Relaxed structures: Fm-3m TiN(100) on R3c Ag3AsS3(11-20)

6 cells of TiN(100) on 1 of Ag3AsS3(11-20), with [01-3] along [1-10-1]; the film is strained by +3.3% and −1.6% in the plane and −0.2% along its normal. The learned potential PET-MAD placed the film on the substrate, for up to three pairs of terminations. DFT then relaxed up to 6 Å on each side of the interface, with the rest of the substrate held and the rest of the film rigid, and the same atoms of each slab alone.

The interface (30 Ag, 10 As, 36 N, 30 S and 36 Ti atoms), relaxed in r2SCAN+rVV10:
142
Lattice="6.8511 0 0 -3.0532 7.9772 0 0 0 51.84" pbc="T T F"
S 1.017 4.064 6.687
S 5.815 0.233 7.167
Ag -1.056 2.794 7.261
Ag -0.698 5.55 7.455
Ag 0.678 7.84 8.406
As 2.194 4.741 8.507
S 3.59 2.913 8.606
As 0.295 0.805 8.872
S -1.448 6.929 9.229
Ag -1.381 3.795 9.997
S 1.023 4.209 10.441
S 5.685 0.377 10.587
Ag 3.119 1.812 10.768
Ag 0.36 6.391 11.367
Ag 3.535 6.383 11.77
Ag -0.125 1.601 12.383
S 4.467 4.244 12.438
S 2.37 0.349 12.565
Ag 2.184 3.764 13.158
S 2.108 6.998 14.096
As 3.847 0.886 14.223
As -1.105 4.875 14.223
S 0.209 3.009 14.349
Ag -2.768 7.753 15.287
S 4.269 4.338 15.881
S 2.568 0.255 16.008
Ag 1.774 5.59 16.063
Ag 1.636 2.394 16.675
Ag 5.061 2.394 17.128
Ag -1.651 5.59 17.74
S 5.993 0.255 17.795
S 0.843 4.338 17.922
Ag 0.657 7.753 18.515
S 3.634 3.009 19.453
As 0.422 0.886 19.58
As 2.321 4.875 19.58
S -1.318 6.998 19.706
Ag -1.242 3.764 20.645
S 5.795 0.349 21.238
Ag 3.301 1.601 21.42
S 1.041 4.244 21.365
Ag 0.109 6.383 22.032
Ag 3.535 6.383 22.485
Ag -0.125 1.601 23.097
S 4.467 4.244 23.152
S 2.37 0.349 23.279
Ag 2.184 3.764 23.872
S 2.108 6.998 24.81
As 3.847 0.886 24.937
As -1.105 4.875 24.937
S 0.209 3.009 25.063
Ag -2.768 7.753 26.002
S 4.269 4.338 26.595
S 2.568 0.255 26.722
Ag 1.774 5.59 26.777
Ag 1.518 2.369 27.393
Ag 5.074 2.494 28.013
Ag -1.676 5.637 28.425
S 6.141 0.353 28.582
S 0.912 4.357 28.682
Ag 0.737 7.764 28.992
S 3.608 2.864 30.272
As 2.43 4.85 30.341
S -1.198 7.054 30.356
As 0.347 0.792 30.576
Ag -1.122 3.892 30.913
S 2.745 7.675 31.944
S 0.979 4.414 32.025
Ag 4.366 1.844 32.346
Ag 0.198 7.019 32.34
N 0.569 7.024 34.547
N 0.867 0.383 34.575
N 4.915 1.724 34.55
N 2.122 3.017 34.609
N -0.703 4.367 34.587
Ti 1.371 4.986 34.623
N 3.4 5.676 34.553
Ti 2.717 7.687 34.602
Ti 2.791 1.057 34.705
Ti 0.09 2.402 34.697
Ti 4.131 3.72 34.703
Ti -1.464 6.323 34.705
Ti 0.806 0.372 36.714
N 2.874 1.037 36.671
Ti 4.926 1.663 36.694
N 0.08 2.37 36.675
Ti 2.089 3.051 36.721
N 4.144 3.695 36.672
Ti -0.644 4.366 36.71
N 1.35 5.027 36.664
Ti 3.327 5.72 36.704
N -1.438 6.356 36.672
Ti 0.647 7.011 36.687
N 2.619 7.686 36.655
N 0.853 0.371 38.811
Ti 2.878 1.043 38.771
N 4.905 1.703 38.8
Ti 0.076 2.376 38.768
N 2.115 3.031 38.817
Ti 4.145 3.698 38.777
N -0.68 4.363 38.812
Ti 1.353 5.02 38.764
N 3.384 5.691 38.808
Ti -1.437 6.344 38.771
N 0.587 7.02 38.792
Ti 2.622 7.686 38.758
Ti 0.849 0.373 40.904
N 2.881 1.036 40.878
Ti 4.907 1.703 40.904
N 0.088 2.365 40.878
Ti 2.115 3.032 40.904
N 4.146 3.695 40.878
Ti -0.678 4.362 40.904
N 1.354 5.025 40.878
Ti 3.381 5.691 40.904
N -1.439 6.354 40.878
Ti 0.588 7.021 40.904
N 2.62 7.684 40.878
N 0.852 0.371 42.999
Ti 2.879 1.036 42.98
N 4.91 1.7 42.999
Ti 0.086 2.366 42.98
N 2.118 3.03 42.999
Ti 4.145 3.695 42.98
N -0.675 4.359 42.999
Ti 1.352 5.025 42.98
N 3.383 5.689 42.999
Ti -1.44 6.354 42.98
N 0.591 7.018 42.999
Ti 2.618 7.684 42.98
Ti 0.851 0.371 44.971
Ti 4.91 1.701 44.971
Ti 2.117 3.03 44.971
Ti -0.675 4.36 44.971
Ti 3.383 5.689 44.971
Ti 0.59 7.019 44.971
N 2.882 1.037 45.142
N 0.089 2.366 45.142
N 4.148 3.696 45.142
N 1.355 5.026 45.142
N -1.438 6.355 45.142
N 2.621 7.685 45.142

The strained slab of Fm-3m TiN(100) alone (36 N and 36 Ti atoms), relaxed in r2SCAN+rVV10:
72
Lattice="6.8511 0 0 -3.0532 7.9772 0 0 0 24" pbc="T T F"
N 0.844 0.377 6.704
N 4.902 1.707 6.704
N 2.109 3.036 6.703
N -0.683 4.366 6.704
N 3.375 5.695 6.703
N 0.583 7.025 6.704
Ti 2.872 1.042 6.865
Ti 0.08 2.372 6.865
Ti 4.138 3.701 6.865
Ti 1.346 5.031 6.865
Ti -1.447 6.36 6.865
Ti 2.612 7.689 6.865
N 2.873 1.042 8.835
N 0.08 2.371 8.835
N 4.139 3.701 8.835
N 1.346 5.03 8.835
N -1.446 6.36 8.835
N 2.612 7.69 8.835
Ti 0.842 0.378 8.873
Ti 4.903 1.706 8.873
Ti 2.109 3.036 8.873
Ti -0.682 4.365 8.873
Ti 3.374 5.696 8.873
Ti 0.584 7.025 8.873
Ti 2.873 1.042 10.924
Ti 0.08 2.371 10.924
Ti 4.139 3.701 10.924
Ti 1.347 5.03 10.924
Ti -1.446 6.36 10.924
Ti 2.613 7.689 10.924
N 0.844 0.377 10.975
N 4.902 1.706 10.975
N 2.11 3.036 10.975
N -0.683 4.365 10.975
N 3.376 5.695 10.975
N 0.583 7.025 10.975
N 2.874 1.041 13.041
N 0.082 2.371 13.041
N 4.14 3.7 13.041
N 1.348 5.03 13.041
N -1.445 6.359 13.041
N 2.614 7.689 13.041
Ti 0.843 0.378 13.068
Ti 4.901 1.708 13.068
Ti 2.108 3.038 13.068
Ti -0.684 4.367 13.068
Ti 3.375 5.696 13.068
Ti 0.582 7.026 13.068
Ti 2.873 1.041 15.143
Ti 0.08 2.371 15.143
Ti 4.139 3.701 15.143
Ti 1.346 5.03 15.143
Ti -1.446 6.36 15.143
Ti 2.612 7.689 15.143
N 0.845 0.376 15.162
N 4.904 1.705 15.162
N 2.111 3.035 15.162
N -0.681 4.364 15.162
N 3.377 5.694 15.162
N 0.585 7.023 15.162
Ti 0.845 0.376 17.134
Ti 4.904 1.706 17.134
Ti 2.111 3.035 17.134
Ti -0.682 4.365 17.134
Ti 3.377 5.694 17.134
Ti 0.584 7.024 17.134
N 2.875 1.042 17.305
N 0.083 2.372 17.305
N 4.141 3.701 17.305
N 1.349 5.031 17.305
N -1.444 6.36 17.305
N 2.615 7.69 17.305
